Relaxed structures from a DFT study of these cases:
- W on Ga's site with added H near the interface of amorphous HfO2 on amorphous InGa3Zn2O8
- W on Ga's site near the interface of amorphous HfO2 on amorphous InGa3Zn2O8

They can include metastable forms and reference structures, such as a clean host or a free molecule. Learned potentials proposed many of the starting structures, and made any amorphous part.

A periodic cell (Ga29Hf40In10O160WZn20, charge +3), relaxed in r2SCAN:
260
Lattice="11 0 0 0 11 0 0 0 25.96" pbc="T T T"
Ga 0.894 4.85 0.192
O 0.579 1.294 0.325
Ga 1.827 9.328 0.521
O 4.513 5.725 0.736
O 4.301 10.963 0.651
O 0.575 8.012 0.817
Zn 4.766 1.871 0.937
O 3.46 8.435 0.909
In 9.702 2.436 1.026
O 10.288 5.82 0.952
O 7.698 9.939 1.339
Zn 7.27 0.824 1.718
O 1.83 5.496 1.705
O 7.178 5.835 1.671
Zn 7.079 7.933 1.735
In 9.795 9.822 1.775
O 1.041 10.352 1.895
Zn 5.691 4.557 2.006
Ga 1.378 1.282 2.055
O 3.137 2.007 2.111
O 6.205 2.599 2.129
Ga 4.524 9.732 2.067
O 0.588 3.014 2.345
Ga 0.499 6.761 2.288
O 9.04 7.763 2.271
O 9.32 0.871 2.437
In 3.46 6.75 2.43
O 8.94 3.727 2.541
Ga 8.899 5.614 2.465
Zn 2.601 3.811 2.67
O 5.258 8.031 2.837
O 5.765 0.03 2.979
O 1.686 7.839 3.197
O 4.248 4.827 3.357
O 3.353 10.126 3.449
Zn 7.551 2.901 3.532
Zn 3.993 0.98 3.605
O 10.55 5.788 3.575
Ga 1.505 9.664 3.675
Ga 0.122 4.042 3.837
O 10.304 9.623 3.937
O 1.176 0.734 4.02
O 8.091 6.085 4.213
In 10.076 0.761 4.429
In 9.02 7.967 4.395
O 1.85 4.281 4.548
Ga 6.714 10.578 4.455
Ga 5.449 7.755 4.681
O 3.504 6.878 4.782
O 7.058 8.82 4.767
O 8.038 0.819 4.966
O 10.231 2.892 4.986
O 6.676 3.483 5.106
Ga 3.472 5.002 5.086
O 3.616 2.008 5.167
Ga 7.216 5.172 5.479
O 1.668 9.403 5.567
O 5.79 6.272 5.748
O 5.823 0.258 5.945
Zn 5.218 2.505 5.903
In 1.892 1.154 5.971
Ga 2.742 8.02 5.992
O 9.797 7.843 6.33
O 4.548 8.649 6.287
O 10.766 0.258 6.494
Zn 0.032 9.281 6.586
Ga 7.541 1.003 6.768
Ga 10.446 3.22 6.758
O 3.523 4.723 6.95
O 10.895 4.979 7.088
O 8.195 5.104 7.076
Ga 4.721 10.32 7.054
Ga 9.606 6.296 7.212
O 3.06 0.045 7.393
O 1.019 2.468 7.379
Zn 1.718 5.333 7.443
Zn 5.494 7.2 7.387
O 6.299 2.222 7.512
O 9.059 2.203 7.546
O 1.966 7.342 7.531
O 8.31 10.68 7.89
Ga 9.998 0.524 8.197
O 7.148 7.591 8.308
In 7.573 3.614 8.46
O 0.381 9.891 8.638
O 5.705 10.332 8.59
Ga 4.144 4.684 8.826
Ga 7.369 9.336 8.83
O 4.402 6.676 8.913
Ga 2.203 10.405 8.884
O 10.042 6.81 9.009
Zn 5.472 1.45 9.096
Zn 1.726 2.668 9.086
O 3.77 2.861 9.135
Ga 2.621 7.338 9.321
O 6.014 4.684 9.403
O 2.315 5.404 9.561
O 3.311 9.132 9.614
O 9.311 4.129 9.706
O 2.002 0.822 9.999
O 9.999 0.875 10.049
O 7.197 2.189 10.052
In 6.224 6.714 10.089
Ga 10.755 8.976 10.141
O 8.927 9.112 10.198
W 9.651 5.714 10.38
O 1.124 7.761 10.538
O 6.43 8.876 10.54
Ga 4.79 9.856 10.641
O 4.93 0.682 10.742
O 1.091 3.2 10.845
Ga 8.408 1.087 10.934
O 8.137 6.218 11.097
In 3.459 2.045 11.154
Zn 0.655 0.582 11.294
Ga 1.938 4.833 11.402
Zn 6.926 3.235 11.635
O 3.622 4.077 11.635
O 10.889 5.386 11.64
Ga 7.873 9.138 11.741
O 5.262 6.618 11.9
O 0.19 9.701 11.877
O 7.648 10.921 12.172
O 8.513 2.276 12.367
In 10.474 3.026 12.358
O 4.507 9.351 12.376
Ga 1.164 8.053 12.466
Ga 4.806 5.047 12.596
O 2.059 6.311 12.722
O 2.952 1.052 12.857
O 0.187 1.212 13.057
O 6.05 3.814 13.109
Zn 5.729 8.053 13.175
O 7.679 8.139 13.191
O 1.283 3.753 13.419
O 10.617 7.451 13.375
Zn 10.391 10.388 13.514
Zn 3.456 10.27 13.591
O 9.681 4.301 13.803
Hf 0.244 5.575 13.935
O 2.159 8.639 13.993
Hf 7.386 0.87 14.157
Hf 1.926 2.016 14.254
O 4.257 5.309 14.348
Zn 9.027 7.625 14.524
Hf 3.191 6.987 14.711
O 8.856 10.708 14.695
O 4.963 7.94 14.934
O 5.731 1.904 14.973
O 0.283 10.481 15.188
O 6.187 10.507 15.214
O 8.565 2.17 15.288
Hf 5.334 3.849 15.262
O 1.649 5.77 15.348
O 3.006 10.974 15.347
O 3.226 2.929 15.515
O 7.067 4.943 15.635
O 10.03 5.983 15.622
Hf 8.927 4.189 15.76
O 0.726 1.912 15.863
Hf 9.986 0.841 16.105
O 8.054 7.974 16.106
Hf 1.565 9.441 16.212
Hf 4.721 0.61 16.333
Hf 6.206 8.766 16.408
O 2.749 7.709 16.585
O 0.005 8.107 16.806
O 10.98 4.061 16.961
Hf 0.643 6.18 17.095
Hf 1.895 3.011 17.238
O 5.292 4.005 17.234
O 4.71 9.796 17.421
O 5.502 7.209 17.599
O 9.934 10.411 17.553
O 6.063 1.173 17.726
O 8.435 4.293 17.705
Hf 9.101 8.505 17.818
O 3.531 1.774 17.864
O 9.603 1.865 17.862
Hf 6.8 5.571 17.891
O 2.078 10.171 17.91
O 2.17 4.874 18.01
O 7.334 9.589 18.041
Hf 3.686 8.065 18.448
O 1.083 1.832 18.684
O 8.212 6.829 18.687
Hf 5.299 2.794 18.899
Hf 10.092 3.66 18.869
O 10.749 5.764 18.886
O 1.699 7.548 19.019
Hf 10.181 0.482 19.26
Hf 6.587 0.029 19.386
Hf 2.719 0.499 19.374
O 6.143 4.709 19.543
O 10.129 8.408 19.585
O 3.871 6.423 19.659
O 7.004 2.098 19.858
Hf 1.813 5.652 19.946
O 4.699 0.949 20.025
O 3.484 9.446 20.002
O 8.873 4.52 20.227
O 0.835 10.761 20.206
O 8.492 10.825 20.172
O 0.753 3.947 20.319
O 9.892 2.12 20.468
O 4.166 3.441 20.452
Hf 9.466 6.475 20.456
Hf 0.914 8.76 20.556
O 6.239 9.802 21.017
O 2.395 1.605 21.156
Hf 4.762 5.318 21.221
Hf 7.663 3.304 21.325
O 0.42 6.769 21.284
O 8.092 7.684 21.337
Hf 0.596 2.342 21.528
O 2.692 5.606 21.76
Hf 4.429 9.05 21.859
Hf 8.194 9.622 21.864
Hf 4.228 2.018 22.046
O 5.338 7.19 22.011
O 10.338 9.455 21.975
O 6.65 4.902 22.053
O 2.333 8.438 22.082
O 9.15 5.676 22.444
O 6.245 2.151 22.509
O 4.231 10.961 22.517
O 4.252 3.98 22.915
O 8.717 2.827 22.977
Hf 7.277 6.675 22.954
O 0.497 3.503 23.134
Hf 1.666 6.777 23.087
O 0.468 0.952 23.212
O 7.286 8.697 23.529
O 8.736 10.77 23.522
Hf 10.737 10.173 23.784
Hf 9.67 4.4 23.907
O 3.197 1.719 24.04
O 0.379 8.21 23.986
O 4.294 8.91 24.002
Hf 7.12 2.187 24.402
O 3.125 6.354 24.411
O 0.347 5.796 24.518
O 5.818 5.962 24.478
Hf 3.94 10.85 24.546
O 6.077 0.303 24.663
Hf 1.28 2.193 24.653
O 8.538 6.483 24.717
Hf 4.151 4.478 24.802
O 1.924 10.282 24.931
O 8.097 3.856 25.156
Hf 7.524 9.982 25.164
Hf 4.66 7.453 25.344
O 5.451 3.009 25.405
Hf 10.22 7.352 25.398
O 10.715 3.501 25.525
O 2.354 3.815 25.501
O 9.641 9.407 25.53
Zn 7.218 5.432 25.782
O 8.196 1.212 25.88
O 6.294 8.408 25.952

A periodic cell (Ga29Hf40In10O160WZn20, charge +3), relaxed in r2SCAN:
260
Lattice="11 0 0 0 11 0 0 0 25.96" pbc="T T T"
O 6.244 8.402 0.018
Ga 0.857 4.906 0.131
O 0.626 1.439 0.501
Ga 1.821 9.394 0.547
O 4.356 10.939 0.655
O 4.509 5.726 0.797
Zn 4.853 1.838 0.924
O 10.277 5.858 0.944
O 0.467 8.153 0.876
O 3.427 8.447 0.946
In 9.726 2.437 1.06
O 7.72 9.953 1.307
O 1.83 5.615 1.605
Zn 7.31 0.827 1.711
O 7.194 5.815 1.685
Zn 7.096 7.944 1.749
In 9.816 9.805 1.793
O 1.089 10.399 1.946
Zn 5.69 4.553 2.012
O 3.227 1.987 2.087
Ga 4.54 9.756 2.105
Ga 1.455 1.319 2.192
O 6.226 2.628 2.153
Zn 2.691 3.868 2.21
Ga 0.504 6.822 2.266
O 9.035 7.774 2.301
O 9.379 0.857 2.468
Ga 8.92 5.592 2.484
In 3.486 6.792 2.489
O 0.85 3.155 2.597
O 8.992 3.705 2.567
O 5.293 8.061 2.883
O 5.809 0.054 2.982
O 1.718 7.834 3.247
O 4.062 4.767 3.352
O 3.382 10.171 3.495
Zn 4.104 1.048 3.644
Zn 7.581 2.889 3.579
O 10.604 5.837 3.58
Ga 1.525 9.672 3.699
Ga 0.268 4.162 4.022
O 10.363 9.601 3.971
O 1.18 0.742 4.069
O 8.142 6.063 4.22
In 9.114 7.915 4.439
In 10.095 0.78 4.485
Ga 6.771 10.62 4.46
Ga 5.586 7.796 4.734
O 7.173 8.871 4.742
O 3.652 6.878 4.833
O 8.042 0.941 4.93
O 10.345 2.998 5.121
O 6.709 3.543 5.121
Ga 3.52 4.994 5.133
O 3.632 2.029 5.192
O 1.654 4.77 5.252
Ga 7.335 5.175 5.562
O 1.715 9.415 5.607
O 6.022 6.414 5.853
O 5.861 0.246 5.951
In 1.977 1.036 5.997
Zn 5.146 2.776 6.048
Ga 2.851 8.066 5.987
O 9.873 7.737 6.418
O 4.629 8.645 6.375
O 10.739 0.207 6.497
Zn 0.043 9.262 6.611
Ga 7.509 1.053 6.749
O 4.205 4.44 6.777
Zn 1.171 5.717 6.84
Ga 10.582 3.128 6.916
Ga 4.773 10.341 7.09
O 8.289 5.167 7.193
O 1.114 2.269 7.433
O 3.106 0.018 7.47
Zn 5.45 7.136 7.515
O 2.051 7.274 7.487
O 9.109 2.182 7.563
O 6.344 2.282 7.553
Ga 8.867 6.868 7.683
O 8.291 10.68 7.792
O 10.957 4.681 7.91
Ga 9.966 0.46 8.216
O 7.273 7.69 8.176
In 7.781 3.559 8.558
Ga 4.455 4.512 8.638
O 5.746 10.395 8.621
O 0.398 9.86 8.676
Ga 7.376 9.424 8.903
O 4.339 6.417 8.961
Ga 2.216 10.366 8.952
Zn 5.562 1.404 9.136
Zn 1.847 2.666 9.102
O 10.192 6.903 9.098
O 3.816 2.872 9.219
O 6.176 4.603 9.45
Ga 2.618 7.257 9.359
O 3.399 9.055 9.504
W 10.756 5.265 9.839
O 1.791 5.521 9.774
O 9.945 0.944 10.031
O 7.27 2.022 10.044
O 9.274 4.231 9.972
O 2.023 0.823 10.081
Ga 10.666 8.766 10.08
O 8.909 9.343 10.099
In 6.398 6.544 10.312
O 0.707 3.464 10.535
O 6.376 8.787 10.48
O 1.252 7.911 10.6
Ga 4.799 9.765 10.663
O 4.994 0.614 10.805
Ga 8.363 0.806 11.007
O 8.227 6.854 11.073
Zn 0.507 0.431 11.17
In 3.519 1.88 11.295
Zn 6.893 3.149 11.536
Ga 1.881 4.726 11.648
O 10.834 5.58 11.613
O 3.539 3.934 11.7
Ga 7.961 8.613 11.688
O 5.001 6.657 11.856
O 0.04 9.623 11.895
In 10.129 3.091 12.171
O 7.776 10.588 12.245
O 8.282 2.07 12.447
O 4.404 9.323 12.378
Ga 1.088 8.058 12.515
Ga 4.682 5.063 12.57
O 10.909 1.258 12.802
O 2.046 6.288 12.826
O 2.76 0.913 12.937
O 6.18 4.084 12.907
O 1.153 3.701 13.168
Zn 5.627 8.051 13.193
O 7.52 8.184 13.422
O 10.567 7.46 13.497
Zn 10.279 10.37 13.495
Zn 3.424 10.175 13.688
O 9.623 4.275 13.788
Hf 0.162 5.587 13.915
Hf 7.362 0.708 14.121
Hf 1.468 1.865 14.127
O 2.064 8.596 14.073
O 4.296 5.231 14.399
Zn 8.786 7.323 14.575
O 5.666 1.999 14.671
Hf 3.147 6.925 14.761
O 8.902 10.622 14.801
Hf 5.778 3.997 15.049
O 4.867 7.95 14.979
O 0.582 10.944 15.041
O 8.383 2.097 15.308
O 6.078 10.586 15.257
O 1.613 5.629 15.369
O 2.893 2.402 15.48
O 0.157 2.397 15.617
O 7.37 5.018 15.567
O 10.045 5.912 15.649
O 3.269 10.556 15.559
Hf 9.188 3.996 15.865
Hf 9.904 0.872 16.11
Hf 4.561 0.99 16.118
O 7.887 7.778 16.234
Hf 1.489 9.489 16.201
Hf 6.141 8.841 16.454
O 2.634 7.673 16.612
O 10.956 8.096 16.693
O 5.377 3.932 16.986
O 10.97 4.145 17.138
Hf 0.69 6.222 17.125
Hf 1.796 3.038 17.151
O 5.435 7.185 17.549
O 10.215 10.385 17.465
O 5.927 1.214 17.583
O 8.444 4.285 17.722
Hf 9.127 8.5 17.748
Hf 6.877 5.67 17.777
O 7.516 9.748 17.841
O 9.481 1.847 17.864
O 3.48 1.903 17.871
O 4.946 9.716 17.935
O 2.155 10.069 17.915
O 2.202 4.845 18.03
O 1.021 1.759 18.476
Hf 3.657 8.099 18.451
O 8.232 6.865 18.716
Hf 5.268 2.864 18.781
O 10.746 5.782 18.944
Hf 10.049 3.659 18.95
O 1.632 7.519 18.992
Hf 10.069 0.418 19.235
Hf 6.403 10.958 19.197
Hf 2.674 0.514 19.312
O 6.073 4.793 19.378
O 10.123 8.466 19.541
O 3.821 6.486 19.687
O 6.911 2.115 19.77
O 4.623 0.951 19.972
Hf 1.773 5.63 19.951
O 3.249 9.44 20.099
O 8.353 10.813 20.096
O 0.768 10.813 20.179
O 0.738 3.888 20.332
O 8.856 4.546 20.301
O 9.883 2.075 20.442
O 4.192 3.461 20.422
Hf 9.453 6.526 20.477
Hf 0.956 8.794 20.521
O 6.122 9.762 20.901
O 2.362 1.61 21.118
Hf 4.741 5.347 21.164
Hf 7.578 3.273 21.272
O 0.403 6.81 21.294
O 8.039 7.706 21.335
Hf 0.561 2.272 21.552
O 2.66 5.612 21.763
Hf 8.066 9.654 21.795
Hf 4.365 9.061 21.868
O 10.252 9.475 21.927
Hf 4.212 2.023 21.985
O 6.629 4.929 21.972
O 5.273 7.194 22.032
O 2.276 8.468 22.151
O 6.225 2.156 22.495
O 9.123 5.754 22.524
O 4.24 10.98 22.527
O 8.726 2.798 22.885
O 4.236 3.977 22.887
Hf 7.211 6.708 22.962
Hf 1.639 6.797 23.084
O 0.54 3.465 23.151
O 0.418 0.948 23.268
O 7.106 8.755 23.458
O 8.639 10.777 23.478
Hf 10.63 10.164 23.725
Hf 9.7 4.342 23.811
O 3.19 1.752 24.035
O 0.362 8.248 24.009
O 4.224 8.926 24.039
Hf 7.133 2.21 24.38
O 3.078 6.334 24.443
O 0.283 5.819 24.487
O 5.762 5.956 24.488
Hf 3.948 10.881 24.558
O 6.089 0.341 24.69
Hf 1.296 2.155 24.712
Hf 4.149 4.468 24.761
O 8.403 6.756 24.774
O 8.059 3.971 24.988
O 1.927 10.412 25.001
Hf 7.476 9.939 25.133
O 5.465 3.024 25.395
Hf 10.171 7.388 25.396
Hf 4.6 7.458 25.37
O 10.685 3.518 25.523
O 9.588 9.451 25.483
O 2.352 3.813 25.576
Zn 7.229 5.502 25.776
O 8.214 1.33 25.903

A periodic cell (Ga29Hf40In10O160WZn20, charge +3), relaxed in r2SCAN:
260
Lattice="11 0 0 0 11 0 0 0 25.96" pbc="T T T"
Ga 0.885 4.902 0.126
O 0.655 1.42 0.469
Ga 1.846 9.384 0.554
O 4.401 10.943 0.653
O 4.53 5.729 0.791
O 10.291 5.846 0.911
O 0.518 8.12 0.852
O 3.463 8.456 0.944
Zn 4.866 1.843 0.953
In 9.758 2.446 1.062
O 7.738 9.975 1.291
O 1.842 5.612 1.597
Zn 7.325 0.837 1.728
O 7.189 5.814 1.686
Zn 7.105 7.963 1.754
In 9.825 9.812 1.798
O 1.074 10.387 1.933
O 3.223 1.983 2.095
O 6.25 2.631 2.146
Zn 5.691 4.557 2.06
Ga 4.578 9.77 2.121
Ga 1.45 1.308 2.189
Zn 2.676 3.86 2.225
Ga 0.51 6.813 2.248
O 9.037 7.781 2.272
O 9.389 0.867 2.467
O 0.815 3.149 2.547
Ga 8.899 5.599 2.484
In 3.489 6.821 2.488
O 9.009 3.708 2.58
O 5.323 8.078 2.887
O 5.823 0.053 3.017
O 1.698 7.842 3.235
O 4.017 4.802 3.337
O 10.558 5.859 3.536
O 3.37 10.176 3.461
Zn 7.604 2.847 3.603
Zn 4.086 1.03 3.678
Ga 1.521 9.679 3.698
Ga 0.185 4.151 3.965
O 10.345 9.593 3.971
O 1.149 0.747 4.055
O 8.14 6.07 4.233
In 9.139 7.899 4.424
In 10.065 0.78 4.504
Ga 6.775 10.631 4.519
O 3.637 6.953 4.806
Ga 5.602 7.808 4.759
O 7.21 8.876 4.76
O 8.007 1.01 4.921
O 10.328 2.996 5.12
O 6.649 3.559 5.067
O 1.507 4.926 5.134
Ga 3.361 5.091 5.076
O 3.569 2.018 5.195
Ga 7.339 5.143 5.574
O 1.738 9.469 5.591
O 5.993 6.362 5.796
O 5.85 0.255 5.988
In 1.909 1.064 6.013
Zn 5.064 2.86 6.03
Ga 2.897 8.134 6.013
O 10.116 7.541 6.377
O 4.671 8.644 6.399
O 10.689 0.158 6.484
Zn 0.756 6.114 6.486
O 3.958 4.443 6.661
Zn 0.106 9.251 6.665
Ga 7.454 1.224 6.763
Ga 10.468 3.261 6.926
O 8.437 5.092 7.117
Ga 4.775 10.347 7.129
O 1.933 7.393 7.433
O 3.096 0.049 7.472
O 0.918 2.212 7.482
O 9.009 2.262 7.547
O 6.237 2.381 7.529
Zn 5.565 6.942 7.541
Ga 8.943 6.786 7.643
O 8.235 10.742 7.734
O 0.066 4.814 7.787
O 7.391 7.704 8.018
Ga 9.876 0.598 8.146
Ga 4.244 4.627 8.466
O 6.045 5.073 8.575
Ga 7.396 9.403 8.747
O 0.357 9.841 8.691
O 5.732 10.278 8.681
In 7.691 3.8 8.82
Ga 2.171 10.407 8.936
Zn 1.86 2.669 9.021
O 4.171 6.52 8.974
Zn 5.449 1.597 9.122
O 3.772 3.007 9.207
O 10.089 6.833 9.176
Ga 2.51 7.329 9.279
O 3.307 9.09 9.513
O 1.818 5.525 9.748
O 9.696 3.865 9.758
W 10.897 5.202 9.759
O 9.759 0.883 10.001
O 7.06 2.236 10.004
O 1.944 0.848 10.054
Ga 10.617 8.738 10.064
O 8.813 9.155 10.086
In 6.154 6.445 10.278
O 6.336 8.589 10.431
Ga 4.789 9.773 10.521
O 4.793 0.621 10.631
O 0.957 3.447 10.622
O 1.187 7.88 10.584
O 7.68 5.176 10.694
Ga 8.157 1.202 10.945
Zn 0.366 0.405 11.012
In 3.409 1.891 11.313
O 10.77 5.537 11.549
Ga 7.749 9.119 11.616
Ga 1.961 4.736 11.695
O 3.585 3.904 11.801
O 10.948 9.605 11.86
O 5.017 6.485 12.007
In 10.299 3.083 12.103
O 7.446 10.878 12.079
Zn 7.796 4.276 12.346
O 4.501 9.402 12.317
O 8.384 2.25 12.457
Ga 1.065 8.08 12.479
O 0.017 1.236 12.691
Ga 4.802 4.866 12.735
O 2.001 6.304 12.794
O 7.574 7.987 12.983
O 2.748 1.043 13.05
Zn 5.61 8.029 13.115
O 1.071 3.748 13.23
O 6.19 3.814 13.24
Zn 10.289 10.538 13.418
O 10.57 7.471 13.496
O 9.371 4.454 13.616
Zn 3.388 10.241 13.576
Hf 0.111 5.575 13.883
O 2.077 8.632 13.985
Hf 7.151 0.891 14.061
Hf 1.361 1.863 14.26
Zn 8.874 7.662 14.368
O 4.247 5.158 14.519
O 8.761 10.741 14.552
Hf 3.145 6.929 14.696
O 5.391 1.858 14.904
O 4.947 7.88 14.918
O 0.466 0.022 15.11
O 10.57 2.45 15.202
O 6.143 10.482 15.212
Hf 5.626 3.863 15.268
O 1.609 5.715 15.29
O 8.032 2.118 15.388
O 3.119 10.61 15.472
O 2.507 2.654 15.645
O 7.236 4.947 15.709
O 10.116 5.752 15.681
Hf 9.135 3.962 15.809
Hf 9.68 0.864 16.027
O 8.064 7.929 16.03
Hf 1.462 9.509 16.209
Hf 4.679 0.559 16.345
Hf 6.208 8.714 16.383
O 2.679 7.713 16.553
O 10.992 8.035 16.693
O 0.16 3.946 17.13
Hf 0.73 6.151 17.076
O 5.312 3.966 17.233
O 10.163 10.349 17.391
Hf 2.014 3.09 17.473
O 5.541 7.157 17.574
O 4.835 9.75 17.568
O 6.11 1.147 17.68
O 8.537 4.246 17.714
Hf 9.166 8.454 17.744
O 9.53 1.817 17.827
O 3.608 1.742 17.905
Hf 6.884 5.533 17.853
O 7.47 9.605 17.915
O 2.159 10.027 17.926
O 2.331 5.013 18.01
Hf 3.687 8.069 18.411
O 1.095 1.611 18.529
O 8.278 6.805 18.648
Hf 5.375 2.748 18.89
Hf 10.126 3.604 18.909
O 10.809 5.733 18.904
O 1.716 7.541 19.027
Hf 10.275 0.41 19.15
Hf 6.638 10.977 19.3
Hf 2.792 0.404 19.375
O 6.262 4.645 19.54
O 10.172 8.41 19.533
O 3.915 6.452 19.684
O 7.067 2.05 19.845
O 4.761 0.916 20.022
Hf 1.846 5.656 19.955
O 3.489 9.422 20.03
O 8.555 10.776 20.084
O 0.931 3.817 20.185
O 0.881 10.732 20.221
O 8.979 4.5 20.309
O 10.023 2.039 20.399
O 4.227 3.431 20.438
Hf 9.502 6.484 20.454
Hf 0.953 8.743 20.558
O 6.263 9.77 20.935
O 2.454 1.55 21.117
Hf 4.783 5.326 21.213
Hf 7.619 3.331 21.291
O 0.442 6.75 21.294
O 8.111 7.681 21.32
Hf 0.663 2.267 21.522
O 2.72 5.604 21.77
Hf 8.206 9.63 21.808
Hf 4.473 9.049 21.868
Hf 4.272 2.007 22.035
O 5.343 7.188 22.029
O 10.352 9.414 21.961
O 6.661 4.935 22.057
O 2.365 8.438 22.09
O 6.271 2.172 22.503
O 9.165 5.739 22.511
O 4.308 10.961 22.537
O 8.768 2.805 22.878
O 4.271 3.974 22.912
Hf 7.277 6.714 22.976
O 0.585 3.471 23.106
Hf 1.706 6.791 23.099
O 0.495 0.946 23.238
O 7.196 8.762 23.449
O 8.747 10.767 23.477
Hf 9.744 4.336 23.806
Hf 10.736 10.162 23.757
O 3.235 1.728 24.034
O 0.452 8.238 24.017
O 4.275 8.91 24.033
Hf 7.165 2.22 24.392
O 3.13 6.338 24.443
O 0.333 5.808 24.467
O 5.807 5.964 24.499
Hf 3.994 10.858 24.568
O 6.136 0.336 24.671
Hf 1.336 2.159 24.701
Hf 4.197 4.478 24.795
O 8.452 6.738 24.769
O 8.108 3.967 24.999
O 1.954 10.388 24.991
Hf 7.541 9.961 25.128
O 5.497 3.017 25.402
Hf 10.221 7.377 25.387
Hf 4.655 7.458 25.391
O 10.729 3.505 25.503
O 9.655 9.447 25.488
O 2.387 3.813 25.56
Zn 7.271 5.494 25.783
O 8.254 1.322 25.891
O 6.302 8.41 25.954
